Relaxed point defects in ThMgPN (P4/nmm)

Each is one defect in a periodic cell, named by the atoms that it adds and removes. Nearby atoms may have rearranged, and its site needn't be the most stable one. Unless it was free, the lattice is the bulk crystal's, which may come from another functional.

Th in place of one P atom (Mg16N16P15Th17, charge +6, atomic moments summing to 0.4 μB), loosely relaxed in r2SCAN:
64
Lattice="-8.2597 -8.2597 0 8.2597 -8.2597 0 0 -8.2597 9.0649" pbc="T T T"
N -3.08 -13.372 0.034
N 1.022 -13.391 0.033
N -1.051 -11.332 0.046
N 5.184 -9.339 0.034
N -5.17 -7.225 0.042
N 7.195 -7.225 0.009
N -1.048 -3.118 0.049
N 1.021 -1.056 0.037
N 3.123 -11.382 0.054
N -5.14 -11.327 0.058
N -3.129 -9.302 0.068
N -3.125 -5.149 0.067
Th 1.033 -11.304 1.099
Th 5.102 -7.226 1.058
Th 1.033 -3.139 1.109
Th 0.999 -15.482 1.166
Th -3.112 -7.226 1.159
Th 5.173 -11.367 1.265
Th -3.089 -11.344 1.266
Th 0.8 -7.201 1.517
P -1.045 -17.578 2.957
P -5.209 -13.462 2.973
P -1.044 -13.396 2.956
P 3.118 -13.407 2.951
P -5.142 -9.305 2.95
P -0.996 -9.253 3.006
P 3.052 -9.249 2.969
P -0.998 -5.197 3.011
Mg 1.041 -17.634 4.339
Mg -1.108 -15.487 4.338
Mg 3.177 -15.487 4.32
Mg 1.041 -13.338 4.34
Mg -1.02 -19.61 4.539
Mg -3.102 -13.435 4.505
Mg 5.161 -13.421 4.527
Mg -5.165 -11.374 4.498
Mg -1.017 -11.361 4.535
Mg 3.094 -11.337 4.497
Mg -3.095 -9.292 4.521
Mg 5.155 -9.278 4.505
Mg -5.153 -15.486 4.558
Mg -7.215 -13.41 4.593
Mg 1.045 -9.301 4.587
Mg -1.048 -7.227 4.619
P 5.046 -15.488 6.04
P -3.087 -11.373 6.024
P 5.169 -11.341 6.027
P 1.051 -19.516 6.054
P -2.991 -15.486 6.052
P 1.05 -11.456 6.055
P 1.042 -7.227 6.114
Th 1.212 -15.499 7.55
Th 3.37 -17.859 7.827
Th 3.356 -13.116 7.836
Th -1.267 -17.704 7.904
Th -1.255 -13.268 7.911
Th -0.997 -21.685 7.961
Th -5.201 -17.504 7.97
Th -5.197 -13.466 7.969
Th -0.993 -9.284 7.961
N 3.079 -15.487 8.664
N 1.041 -17.412 8.775
N 1.041 -13.565 8.811
N -0.949 -15.485 9.009

Th in place of one P atom (Mg16N16P15Th17, charge -2, atomic moments summing to 0.6 μB), loosely relaxed in r2SCAN:
64
Lattice="-8.2597 -8.2597 0 8.2597 -8.2597 0 0 -8.2597 9.0649" pbc="T T T"
N -1.003 -15.486 0.031
N -3.011 -13.382 0.04
N 1.065 -13.424 0.028
N -0.981 -11.371 0.032
N 3.164 -11.419 0.036
N -5.095 -11.293 0.037
N -7.194 -9.288 0.029
N 5.249 -9.33 0.04
N -5.123 -7.226 0.042
N -0.981 -3.082 0.032
Th 1.089 -11.338 1.117
Th -2.981 -7.226 1.067
Th 1.085 -7.226 1.132
Th 5.17 -7.226 1.124
Th 1.089 -3.114 1.117
Th 1.053 -15.485 1.202
Th 5.24 -11.397 1.213
Th -3.019 -11.315 1.212
P 3.082 -13.307 2.874
P -5.177 -9.408 2.875
P -1.093 -17.599 2.966
P -5.232 -13.443 2.969
P -1.094 -13.375 2.966
P -1.129 -9.259 2.984
P 3.027 -9.272 2.968
P -1.128 -5.196 2.984
Mg 2.958 -15.487 4.251
Mg -3.126 -13.461 4.482
Mg 5.024 -13.418 4.512
Mg -5.247 -11.387 4.509
Mg 7.186 -11.37 4.495
Mg -1.074 -11.344 4.495
Mg 3.012 -11.328 4.508
Mg -3.236 -9.296 4.513
Mg 5.133 -9.254 4.481
Mg 0.947 -9.219 4.485
Mg 2.989 -7.228 4.516
Mg 0.948 -5.236 4.486
Mg 1.002 -17.527 4.587
Mg 1.002 -13.447 4.586
Mg -1.159 -7.227 4.56
Mg -0.924 -15.487 4.699
P 0.966 -19.748 6.024
P -3.241 -15.488 6.023
P 4.943 -15.487 6.005
P -3.149 -11.38 6.022
P 5.111 -11.335 6.021
P 0.966 -11.226 6.023
P 0.925 -7.228 6.09
Th 1.402 -15.487 7.005
Th -1.072 -17.677 7.85
Th -1.071 -13.295 7.85
Th 3.313 -17.748 7.918
Th -5.135 -17.508 7.946
Th -5.135 -13.464 7.946
Th 3.313 -13.223 7.919
Th -0.949 -21.691 7.957
Th -0.949 -9.28 7.957
N -0.921 -15.486 8.832
N 1.091 -17.54 8.887
N 1.091 -13.433 8.888
N 3.139 -15.486 8.99
N -3.063 -17.54 9.057
N -3.063 -13.431 9.057

Th in place of one Mg atom (Mg15N16P16Th17, charge +2), relaxed in r2SCAN:
64
Lattice="-8.2597 -8.2597 0 8.2597 -8.2597 0 0 -8.2597 9.0649" pbc="T T T"
N 1.026 -13.418 0.002
N -5.167 -11.354 0.009
N 3.093 -11.357 0.008
N -3.103 -9.295 0.009
N -5.169 -7.226 0.022
N -3.103 -5.156 0.009
N 1.027 -1.033 0.002
Th 0.976 -15.485 1.087
Th -3.095 -11.371 1.135
Th 1.017 -11.339 1.129
Th 5.165 -11.339 1.133
Th -3.065 -7.226 1.085
Th 1.035 -7.225 1.115
Th 5.143 -7.225 1.114
Th 1.017 -3.111 1.131
P -1.042 -17.565 2.986
P -5.154 -13.419 3.016
P -1.042 -13.404 2.986
P 3.101 -13.263 2.979
P -5.159 -9.445 2.98
P -1.015 -9.304 2.984
P 3.105 -9.29 3.016
P -1.015 -5.146 2.985
Mg 0.923 -17.673 4.533
Mg -3.093 -17.542 4.534
Mg -5.156 -15.485 4.535
Mg -1.076 -15.485 4.454
Th 3.096 -15.484 4.494
Mg -3.093 -13.427 4.534
Mg 0.922 -13.297 4.535
Mg 5.282 -13.3 4.534
Mg -1.029 -11.353 4.526
Mg 7.231 -11.356 4.527
Mg -2.977 -9.409 4.534
Mg 1.042 -9.281 4.529
Mg -0.978 -7.225 4.456
Mg 1.042 -5.168 4.529
Mg -5.156 -11.415 4.613
Mg 3.103 -11.295 4.613
P 1.032 -7.225 6.044
P 1.02 -19.633 6.078
P -3.079 -15.484 6.051
P 0.918 -15.484 6.071
P 5.288 -15.485 6.065
P -3.07 -11.372 6.08
P 1.02 -11.336 6.078
P 5.189 -11.338 6.079
Th -1.023 -21.662 7.923
Th -1.053 -17.556 7.929
Th -5.169 -17.539 7.945
Th -5.169 -13.431 7.947
Th -1.053 -13.415 7.929
Th -1.022 -9.307 7.924
Th 3.094 -17.587 7.967
Th 3.094 -13.383 7.964
N 3.096 -15.484 9.043
N 7.222 -15.485 9.04
N -1.039 -19.612 9.063
N 1.023 -17.548 9.05
N 5.16 -17.549 9.052
N -1.031 -15.485 9.058
N 1.024 -13.421 9.05
N 5.159 -13.421 9.052
N -1.038 -11.358 9.063

Th in place of one Mg atom (Mg15N16P16Th17, charge +1, atomic moments summing to 0.4 μB), loosely relaxed in r2SCAN:
64
Lattice="-8.2597 -8.2597 0 8.2597 -8.2597 0 0 -8.2597 9.0649" pbc="T T T"
N 1.027 -13.406 0.008
N 3.092 -11.352 0.001
N -3.1 -9.292 0.007
N -5.161 -7.225 0.033
N -1.029 -7.225 0.007
N -3.1 -5.158 0.007
N 3.092 -3.098 0.001
N 1.026 -1.044 0.008
Th 0.976 -15.485 1.118
Th -3.098 -11.371 1.133
Th 1.018 -11.338 1.133
Th 5.162 -11.339 1.133
Th -3.064 -7.225 1.094
Th 1.035 -7.225 1.128
Th 5.146 -7.225 1.124
Th 1.018 -3.112 1.133
P -1.086 -17.601 2.959
P -5.159 -13.426 3.026
P -1.086 -13.368 2.959
P 3.134 -13.229 2.97
P -5.126 -9.481 2.97
P -1.012 -9.295 2.997
P 3.101 -9.283 3.026
P -1.012 -5.155 2.997
Mg -1.003 -15.484 4.408
Mg 0.915 -17.643 4.466
Mg -3.085 -17.543 4.536
Mg -5.148 -15.484 4.547
Th 3.037 -15.485 4.462
Mg -7.217 -13.427 4.538
Mg -3.084 -13.426 4.535
Mg 0.915 -13.326 4.465
Mg 5.269 -13.309 4.536
Mg -1.035 -11.354 4.525
Mg 7.224 -11.355 4.525
Mg -2.99 -9.401 4.536
Mg 1.043 -9.283 4.539
Mg -0.985 -7.225 4.478
Mg -5.152 -11.411 4.613
Mg 3.107 -11.299 4.612
P -3.048 -15.484 6.034
P 1.018 -19.611 6.059
P 0.926 -15.484 6.139
P 5.276 -15.485 6.058
P -3.069 -11.372 6.089
P 1.018 -11.358 6.059
P 5.191 -11.338 6.089
P 1.045 -7.225 6.057
Th -1.023 -21.67 7.935
Th -1.045 -17.548 7.925
Th -1.045 -13.422 7.925
Th -1.023 -9.299 7.934
Th 3.091 -17.575 7.96
Th -5.174 -17.535 7.956
Th -5.174 -13.435 7.956
Th 3.091 -13.395 7.96
N 7.206 -15.485 9.048
N -1.036 -19.608 9.06
N 1.025 -17.545 9.059
N 5.155 -17.548 9.054
N 3.096 -15.485 9.058
N 1.025 -13.425 9.059
N 5.155 -13.422 9.053
N -1.036 -11.362 9.06

Mg in place of one N atom (Mg17N15P16Th16, charge +3), loosely relaxed in r2SCAN:
64
Lattice="-8.2597 -8.2597 0 8.2597 -8.2597 0 0 -8.2597 9.0649" pbc="T T T"
N -3.056 -13.434 0.025
N -5.096 -11.384 0.015
N -0.968 -11.404 0.019
N 3.164 -11.33 0.016
N 1.074 -9.312 0.031
N 5.204 -9.28 0.025
N -1 -7.227 0.023
N 3.13 -7.227 0.032
N 1.074 -5.142 0.031
N -0.968 -3.05 0.019
N -0.967 -15.487 0.083
Th 1.106 -11.414 1.119
Th -2.97 -7.227 1.134
Th 1.106 -3.041 1.118
Th -3.024 -11.385 1.185
Th 5.236 -11.329 1.185
Th 1.079 -7.227 1.163
Th 5.172 -7.227 1.188
Th 0.825 -15.487 1.546
P 3.036 -13.455 3.003
P -5.157 -13.407 2.977
P -5.223 -9.26 3.003
P -1.112 -9.344 2.956
P 3.103 -9.308 2.977
P -1.112 -5.111 2.956
P -1.032 -17.512 3.051
P -1.032 -13.462 3.052
Mg 0.993 -9.342 4.424
Mg -1.157 -7.228 4.393
Mg 0.993 -5.112 4.424
Mg -3.126 -13.441 4.545
Mg 5.118 -13.419 4.531
Mg -5.188 -11.35 4.496
Mg -1.052 -11.361 4.547
Mg 3.072 -11.365 4.496
Mg 7.207 -11.353 4.546
Mg -3.141 -9.296 4.531
Mg 5.134 -9.274 4.545
Mg 3.088 -7.228 4.486
Mg 1.028 -17.558 4.609
Mg 3.08 -15.488 4.567
Mg 1.028 -13.417 4.61
Mg -1.072 -15.487 4.662
P 0.904 -7.227 5.755
P 1.024 -19.646 6.062
P -3.174 -15.487 6.098
P 1.026 -15.488 6.118
P 5.151 -15.487 6.061
P -3.117 -11.355 6.053
P 5.142 -11.36 6.053
P 1.025 -11.328 6.062
Th -4.958 -17.827 7.801
Th -4.958 -13.146 7.801
Th 3.143 -17.508 7.943
Th 3.143 -13.466 7.944
Th -1.029 -21.683 7.951
Th -0.945 -17.574 7.955
Mg -6.754 -15.487 7.999
Th -0.946 -13.4 7.955
Th -1.029 -9.291 7.951
N 1.168 -21.872 9.016
N -7.092 -17.361 9.016
N -3.08 -17.544 9.063
N -3.08 -13.43 9.063

Mg in place of one N atom (Mg17N15P16Th16, charge +5), loosely relaxed in r2SCAN:
64
Lattice="-8.2597 -8.2597 0 8.2597 -8.2597 0 0 -8.2597 9.0649" pbc="T T T"
N -3.09 -13.405 0.02
N -0.995 -11.393 0.033
N 1.053 -9.32 0.048
N 5.169 -9.309 0.019
N -3.152 -9.206 0.019
N 3.124 -7.227 0.027
N -3.152 -5.248 0.02
N 1.053 -5.134 0.047
N -0.995 -3.062 0.032
N -0.989 -7.227 0.071
Th 1.09 -11.389 1.128
Th 1.09 -3.066 1.128
Th 5.169 -11.367 1.198
Th -3.091 -11.347 1.199
Th 1.094 -7.227 1.183
Th 5.165 -7.227 1.153
Th -2.885 -7.227 1.255
Th 0.8 -15.486 1.613
P -5.103 -13.353 2.937
P 3.157 -9.361 2.937
P -1.003 -17.518 3.043
P -1.003 -13.456 3.043
P 3.069 -13.471 3.017
P -1.078 -9.326 2.958
P -5.189 -9.244 3.016
P -1.078 -5.129 2.958
Mg 1.055 -9.362 4.397
Mg 3.191 -7.228 4.363
Mg 1.056 -5.093 4.397
Mg -1.024 -19.623 4.543
Mg -3.091 -17.562 4.54
Mg -3.091 -13.412 4.541
Mg 5.156 -13.435 4.543
Mg -1.024 -11.352 4.543
Mg 3.105 -11.389 4.508
Mg -5.154 -11.325 4.507
Mg -3.103 -9.28 4.542
Mg -1.072 -7.227 4.465
Mg 1.047 -17.555 4.622
Mg 3.105 -15.487 4.598
Mg 1.046 -13.419 4.622
Mg -1.056 -15.487 4.672
P 1.096 -7.228 5.661
P 1.05 -19.655 6.076
P -3.166 -15.487 6.092
P 1.036 -15.488 6.141
P 5.2 -15.487 6.091
P 5.178 -11.369 6.079
P -3.083 -11.345 6.08
P 1.05 -11.32 6.076
Th -5.028 -17.803 7.773
Th -5.028 -13.171 7.774
Th -1.168 -21.597 7.918
Th 3.091 -17.51 7.934
Mg -7.317 -15.487 7.948
Th 3.092 -13.464 7.934
Th -1.168 -9.377 7.918
Th -0.976 -17.544 7.972
Th -0.976 -13.43 7.972
N -0.973 -23.746 9.038
N 1.311 -22.021 9.03
N -5.135 -19.615 9.042
N 3.125 -19.618 9.042
N -6.949 -17.212 9.031

Mg in place of one N atom (Mg17N15P16Th16, charge +4, atomic moments summing to 0.4 μB), loosely relaxed in r2SCAN:
64
Lattice="-8.2597 -8.2597 0 8.2597 -8.2597 0 0 -8.2597 9.0649" pbc="T T T"
N -3.081 -13.413 0.021
N -0.993 -11.387 0.027
N 1.062 -9.316 0.039
N 5.179 -9.301 0.021
N -3.118 -9.237 0.019
N 3.128 -7.227 0.023
N -3.118 -5.218 0.019
N 1.062 -5.139 0.038
N -0.993 -3.068 0.027
N -0.995 -7.227 0.054
Th 1.086 -11.408 1.121
Th 1.086 -3.047 1.121
Th -3.075 -11.353 1.189
Th 5.185 -11.361 1.188
Th -2.924 -7.228 1.216
Th 1.087 -7.227 1.173
Th 5.174 -7.227 1.15
Th 0.818 -15.487 1.594
P -5.108 -13.372 2.948
P 3.152 -9.344 2.948
P -1.002 -17.512 3.042
P -1.002 -13.462 3.043
P 3.062 -13.466 3.011
P -1.086 -9.335 2.96
P -5.197 -9.249 3.01
P -1.087 -5.12 2.959
Mg 1.042 -9.357 4.399
Mg -1.094 -7.227 4.438
Mg 3.172 -7.228 4.398
Mg 1.042 -5.098 4.399
Mg -1.029 -19.618 4.545
Mg -3.092 -17.552 4.544
Mg -3.092 -13.422 4.544
Mg 5.15 -13.426 4.542
Mg -1.029 -11.356 4.545
Mg 3.102 -11.376 4.511
Mg -5.157 -11.338 4.51
Mg -3.109 -9.288 4.542
Mg 1.047 -17.558 4.619
Mg 3.105 -15.487 4.591
Mg 1.046 -13.417 4.62
Mg -1.051 -15.487 4.665
P 1.051 -7.228 5.68
P 1.046 -19.654 6.068
P -3.151 -15.487 6.09
P 1.041 -15.488 6.132
P 5.192 -15.487 6.077
P -3.09 -11.355 6.073
P 5.17 -11.359 6.073
P 1.046 -11.321 6.068
Th -5.019 -17.766 7.817
Th -5.019 -13.208 7.817
Th -1.124 -21.61 7.931
Th 3.106 -17.523 7.934
Th 3.106 -13.451 7.935
Th -1.124 -9.364 7.931
Th -0.971 -17.552 7.967
Mg -7.203 -15.487 7.973
Th -0.972 -13.422 7.967
N -0.953 -23.747 9.047
N 1.202 -21.926 9.028
N -7.057 -17.307 9.029
N -5.126 -19.614 9.058
N 3.134 -19.62 9.058

Mg in place of one P atom (Mg17N16P15Th16, charge +1, atomic moments summing to 0.7 μB), loosely relaxed in r2SCAN:
64
Lattice="-8.2597 -8.2597 0 8.2597 -8.2597 0 0 -8.2597 9.0649" pbc="T T T"
N -1.029 -15.486 0.025
N -3.075 -13.409 0.014
N 1.039 -13.421 0.021
N -1.041 -11.368 0.015
N 3.114 -11.367 0.02
N -5.144 -11.347 0.02
N -7.219 -9.292 0.022
N -3.103 -9.307 0.022
N 5.186 -9.303 0.014
N -5.145 -7.227 0.02
N -3.103 -5.148 0.022
N -1.039 -3.085 0.016
Th 1.032 -7.227 1.023
Th 1.035 -11.335 1.096
Th -3.055 -7.227 1.094
Th 5.134 -7.227 1.101
Th 1.036 -3.118 1.098
Th 1.046 -15.487 1.167
Th -3.089 -11.369 1.18
Th 5.171 -11.344 1.174
P -1.026 -17.556 3.026
P 3.06 -13.468 3.044
P -5.168 -13.422 2.97
P -1.025 -13.418 3.027
P -1.03 -9.282 2.964
P 3.091 -9.293 2.97
P -5.199 -9.245 3.043
P -1.031 -5.171 2.964
Mg -3.108 -13.423 4.519
Mg 5.166 -13.445 4.511
Mg -5.179 -11.357 4.509
Mg 3.08 -11.357 4.511
Mg 7.23 -11.379 4.516
Mg -1.03 -11.334 4.515
Mg -3.093 -9.268 4.511
Mg 1.037 -9.275 4.501
Mg 5.151 -9.291 4.519
Mg -1.015 -7.227 4.506
Mg 3.09 -7.227 4.502
Mg 1.037 -5.179 4.501
Mg 1.011 -17.582 4.593
Mg -1.069 -15.487 4.553
Mg 3.108 -15.487 4.623
Mg 1.011 -13.392 4.595
P -3.141 -15.487 6.046
P 5.156 -11.368 6.028
P -3.103 -11.346 6.028
P 1.04 -7.226 6.042
P 1.031 -19.677 6.054
P 5.228 -15.487 6.061
P 1.03 -11.295 6.054
Mg 1.004 -15.487 6.796
Th -1.004 -21.703 7.939
Th -1.127 -17.654 7.882
Th 3.196 -17.639 7.897
Th -5.176 -17.539 7.945
Th -5.176 -13.434 7.947
Th -1.127 -13.318 7.884
Th 3.196 -13.335 7.894
Th -1.002 -9.269 7.941
N 1.031 -17.532 8.9
N -0.999 -15.486 8.866
N 3.083 -15.486 8.923
N 1.032 -13.44 8.901

Mg in place of one P atom (Mg17N16P15Th16, charge +3), loosely relaxed in r2SCAN:
64
Lattice="-8.2597 -8.2597 0 8.2597 -8.2597 0 0 -8.2597 9.0649" pbc="T T T"
N -3.094 -13.406 0.018
N 1.025 -13.41 0.017
N -1.054 -11.369 0.026
N 3.106 -11.371 0.03
N -5.152 -11.345 0.029
N -3.11 -9.308 0.035
N 5.168 -9.305 0.021
N -5.154 -7.228 0.016
N 7.211 -7.225 0.016
N -3.11 -5.147 0.033
N -1.052 -3.085 0.025
N 1.027 -1.043 0.015
Th 1.022 -11.317 1.096
Th -3.069 -7.226 1.099
Th 1.022 -7.228 1.089
Th 5.107 -7.227 1.078
Th 1.022 -3.134 1.097
Th 1.026 -15.487 1.155
Th -3.098 -11.361 1.199
Th 5.161 -11.353 1.192
P -1.007 -17.547 3.028
P 3.082 -13.45 3.016
P -5.165 -13.434 2.974
P -1.005 -13.426 3.027
P -5.177 -9.263 3.016
P -1.016 -9.278 2.972
P 3.096 -9.28 2.974
P -1.016 -5.174 2.973
Mg 1.039 -17.604 4.486
Mg -1.084 -15.486 4.47
Mg 3.155 -15.487 4.479
Mg -3.099 -13.421 4.522
Mg 1.039 -13.368 4.487
Mg 5.178 -13.43 4.518
Mg -5.159 -11.366 4.51
Mg 7.236 -11.371 4.525
Mg -1.024 -11.342 4.523
Mg 3.1 -11.348 4.512
Mg -3.081 -9.285 4.517
Mg 1.043 -9.287 4.513
Mg 5.16 -9.291 4.524
Mg -1.025 -7.227 4.522
Mg 3.107 -7.227 4.522
Mg 1.043 -5.167 4.514
P -3.062 -15.485 6.049
P 5.144 -15.488 6.043
P -3.093 -11.353 6.034
P 5.166 -11.362 6.034
P 1.046 -19.595 6.051
P 1.043 -11.377 6.052
P 1.042 -7.227 6.06
Mg 1.039 -15.486 7.255
Th -1.019 -21.7 7.94
Th -1.169 -17.677 7.888
Th 3.218 -17.691 7.889
Th -5.183 -17.535 7.949
Th -1.167 -13.297 7.892
Th 3.215 -13.283 7.879
Th -1.019 -9.271 7.944
Th -5.184 -13.44 7.951
N 1.023 -17.503 8.846
N -0.983 -15.488 8.849
N 3.035 -15.485 8.824
N 1.025 -13.469 8.848

Mg in place of one P atom (Mg17N16P15Th16, charge -1, atomic moments summing to 0.7 μB), loosely relaxed in r2SCAN:
64
Lattice="-8.2597 -8.2597 0 8.2597 -8.2597 0 0 -8.2597 9.0649" pbc="T T T"
N -1.019 -15.487 0.028
N -3.082 -13.413 0.013
N 1.036 -13.424 0.018
N -5.152 -11.352 0.006
N 3.109 -11.361 0.005
N -7.224 -9.289 0.016
N -3.106 -9.294 0.009
N 5.177 -9.301 0.013
N -5.159 -7.227 0.014
N -3.107 -5.16 0.009
Th 1.032 -11.34 1.109
Th -3.088 -7.227 1.126
Th 1.03 -7.227 1.065
Th 5.162 -7.227 1.133
Th 1.03 -3.112 1.109
Th 1.045 -15.487 1.19
Th -3.093 -11.361 1.164
Th 5.168 -11.353 1.165
P -1.099 -17.604 2.955
P -5.177 -13.416 2.996
P -1.099 -13.369 2.954
P 3.13 -13.427 2.998
P -5.129 -9.287 2.999
P -1.021 -9.284 2.995
P 3.082 -9.297 2.996
P -1.02 -5.17 2.994
Mg 1.004 -17.502 4.48
Mg -1.049 -15.487 4.511
Mg 1.004 -13.471 4.48
Mg -7.221 -13.422 4.532
Mg -3.113 -13.424 4.529
Mg 5.181 -13.443 4.532
Mg -1.032 -11.359 4.517
Mg 3.085 -11.381 4.519
Mg 7.228 -11.354 4.516
Mg -5.175 -11.333 4.519
Mg -3.079 -9.27 4.534
Mg 1.038 -9.292 4.532
Mg 5.146 -9.29 4.529
Mg -0.995 -7.227 4.526
Mg 3.082 -7.227 4.516
Mg 3.101 -15.487 4.608
P 1.027 -19.624 6.028
P -3.163 -15.487 6.04
P 5.159 -11.364 6.042
P -3.101 -11.35 6.043
P 1.027 -11.35 6.028
P 5.272 -15.486 6.064
P 1.051 -7.227 6.06
Mg 1.021 -15.486 6.506
Th -1.02 -21.7 7.944
Th -1.083 -17.597 7.902
Th 3.155 -17.577 7.912
Th -5.169 -17.544 7.943
Th -5.169 -13.43 7.943
Th -1.083 -13.377 7.902
Th 3.155 -13.394 7.912
Th -1.02 -9.273 7.944
N 1.034 -17.545 8.996
N -1.03 -15.487 8.988
N 3.104 -15.486 9.041
N 1.033 -13.427 8.997
N -1.035 -19.62 9.062
N -1.035 -11.353 9.061

Mg in place of one P atom (Mg17N16P15Th16, charge -3), loosely relaxed in r2SCAN:
64
Lattice="-8.2597 -8.2597 0 8.2597 -8.2597 0 0 -8.2597 9.0649" pbc="T T T"
N -1.022 -15.488 0.029
N 1.032 -13.434 0.022
N -7.23 -9.281 0.022
N 1.028 -9.305 0.001
N -5.172 -7.226 0.023
N 1.029 -5.151 0
Th -3.101 -11.356 1.139
Th 1.025 -11.37 1.132
Th 5.158 -11.358 1.142
Th -3.104 -7.23 1.133
Th 1.031 -7.228 1.081
Th 5.159 -7.228 1.122
Th 1.027 -3.087 1.13
Th 1.031 -15.488 1.221
P -1.089 -17.642 2.936
P -1.09 -13.33 2.938
P 3.16 -13.34 2.944
P -5.099 -9.371 2.943
P -5.165 -13.443 2.999
P -1.031 -9.27 3.011
P 3.095 -9.268 2.998
P -1.031 -5.181 3.01
Mg -3.074 -17.536 4.519
Mg 1.036 -17.507 4.535
Mg -5.162 -15.485 4.544
Mg -0.951 -15.486 4.509
Mg 3.014 -15.485 4.502
Mg 1.034 -13.464 4.538
Mg -3.074 -13.436 4.521
Mg 5.145 -13.433 4.528
Mg -5.171 -11.364 4.516
Mg 7.241 -11.365 4.524
Mg -1.019 -11.346 4.524
Mg 3.09 -11.347 4.515
Mg -3.115 -9.277 4.528
Mg 1.038 -9.257 4.524
Mg 1.037 -5.194 4.524
Mg -1.028 -7.225 4.551
P 1.039 -19.713 6.036
P -3.14 -15.487 6.033
P 5.209 -15.485 6.041
P -3.094 -11.356 6.042
P 5.166 -11.353 6.042
P 1.041 -11.258 6.035
P 1.04 -7.226 6.065
Mg 1.032 -15.487 6.413
Th -1.022 -21.696 7.944
Th -1.044 -17.563 7.911
Th 3.106 -17.571 7.91
Th -5.174 -17.54 7.947
Th -5.173 -13.434 7.943
Th -1.045 -13.412 7.906
Th 3.108 -13.404 7.911
Th -1.022 -9.28 7.941
N -5.162 -19.605 9.058
N -1.028 -19.627 9.053
N 3.097 -19.629 9.059
N 5.167 -17.555 9.054
N -3.108 -17.548 9.061
N -1.045 -15.486 9.059
N 3.101 -15.487 9.063
N -3.107 -13.426 9.062
N 5.168 -13.42 9.056
N -1.03 -11.349 9.054

Mg in place of one P atom (Mg17N16P15Th16, charge +2, atomic moments summing to 0.3 μB), loosely relaxed in r2SCAN:
64
Lattice="-8.2597 -8.2597 0 8.2597 -8.2597 0 0 -8.2597 9.0649" pbc="T T T"
N -1.023 -15.486 0.024
N -3.068 -13.408 0.032
N 1.038 -13.408 0.019
N -5.142 -11.356 0.019
N -1.043 -11.356 0.007
N 3.116 -11.357 0.019
N -7.222 -9.305 0.018
N -3.11 -9.304 0.031
N 5.192 -9.303 0.033
N -5.152 -7.227 0.014
N -3.111 -5.149 0.032
N -1.043 -3.097 0.007
Th 1.034 -7.226 1.037
Th 1.032 -11.305 1.073
Th -3.072 -7.227 1.109
Th 5.15 -7.226 1.12
Th 1.033 -3.147 1.073
Th 1.046 -15.487 1.166
Th -3.086 -11.364 1.186
Th 5.173 -11.348 1.183
P -1.052 -17.536 3.017
P 3.081 -13.492 3.045
P -5.183 -13.411 2.974
P -1.052 -13.439 3.017
P -1.017 -9.29 2.967
P 3.077 -9.303 2.974
P -5.178 -9.222 3.045
P -1.017 -5.164 2.967
Mg 1.007 -17.558 4.483
Mg -7.224 -13.409 4.516
Mg -3.133 -13.423 4.529
Mg 1.007 -13.416 4.483
Mg 5.192 -13.447 4.523
Mg -1.038 -11.36 4.51
Mg 3.086 -11.381 4.51
Mg 7.222 -11.355 4.51
Mg -5.173 -11.333 4.509
Mg -3.067 -9.267 4.524
Mg 1.036 -9.305 4.516
Mg 5.126 -9.291 4.529
Mg -0.995 -7.227 4.505
Mg 3.073 -7.227 4.499
Mg -1.112 -15.487 4.554
Mg 3.148 -15.487 4.641
P 1.027 -19.571 6.041
P 1.026 -11.403 6.041
P 5.158 -11.368 6.031
P -3.102 -11.347 6.031
P -3.162 -15.487 6.058
P 5.256 -15.486 6.074
P 1.043 -7.227 6.057
Mg 1.026 -15.485 7.001
Th -1.009 -21.705 7.944
Th -1.159 -17.651 7.878
Th 3.232 -17.64 7.895
Th -5.173 -17.539 7.946
Th -5.173 -13.434 7.947
Th -1.159 -13.321 7.88
Th 3.232 -13.332 7.893
Th -1.01 -9.267 7.944
N 1.033 -17.499 8.841
N 1.034 -13.473 8.84
N -1.007 -15.486 8.867
N 3.092 -15.486 8.922

Mg in place of one P atom (Mg17N16P15Th16, charge -2, atomic moments summing to 0.3 μB), relaxed in r2SCAN:
64
Lattice="-8.2597 -8.2597 0 8.2597 -8.2597 0 0 -8.2597 9.0649" pbc="T T T"
N -1.027 -15.487 0.025
N -3.083 -13.42 0.009
N 1.031 -13.424 0.018
N 3.099 -11.368 -0.001
N -7.228 -9.29 0.018
N -3.118 -9.288 0.007
N 5.176 -9.294 0.008
N -5.168 -7.227 0.023
N -1.051 -7.227 0.005
N 3.112 -7.227 0.011
N -3.118 -5.166 0.007
Th -3.1 -11.356 1.147
Th 5.16 -11.358 1.146
Th 1.028 -11.347 1.122
Th -3.105 -7.227 1.148
Th 1.033 -7.227 1.089
Th 5.161 -7.227 1.145
Th 1.028 -3.108 1.122
Th 1.029 -15.487 1.193
P -1.112 -17.608 2.939
P -1.111 -13.364 2.939
P 3.182 -13.367 2.946
P -5.077 -9.346 2.945
P -5.179 -13.423 3.01
P -1.018 -9.29 3.018
P 3.08 -9.29 3.01
P -1.018 -5.162 3.018
Mg 1.035 -17.463 4.407
Mg 1.034 -13.51 4.409
Mg -1.026 -19.594 4.522
Mg -1.02 -15.486 4.506
Mg 3.083 -15.487 4.494
Mg -7.224 -13.413 4.546
Mg -3.108 -13.431 4.531
Mg 5.178 -13.428 4.537
Mg -1.026 -11.378 4.522
Mg 3.095 -11.376 4.517
Mg -5.165 -11.336 4.517
Mg -3.081 -9.284 4.537
Mg 1.036 -9.299 4.547
Mg 5.151 -9.281 4.531
Mg -1.009 -7.226 4.535
Mg 3.075 -7.227 4.53
P 1.038 -19.592 6.016
P -3.169 -15.486 6.043
P 5.232 -15.486 6.048
P -3.095 -11.357 6.049
P 1.037 -11.379 6.016
P 5.165 -11.355 6.049
P 1.037 -7.226 6.065
Mg 1.034 -15.487 6.41
Th -1.025 -21.695 7.946
Th -1.068 -17.565 7.934
Th 3.135 -17.57 7.936
Th -5.169 -17.536 7.943
Th -5.169 -13.438 7.943
Th -1.068 -13.409 7.934
Th 3.135 -13.404 7.936
Th -1.025 -9.279 7.946
N 1.031 -17.557 9.049
N 1.031 -13.417 9.049
N -5.16 -19.605 9.064
N -1.031 -19.625 9.06
N -1.031 -11.349 9.06
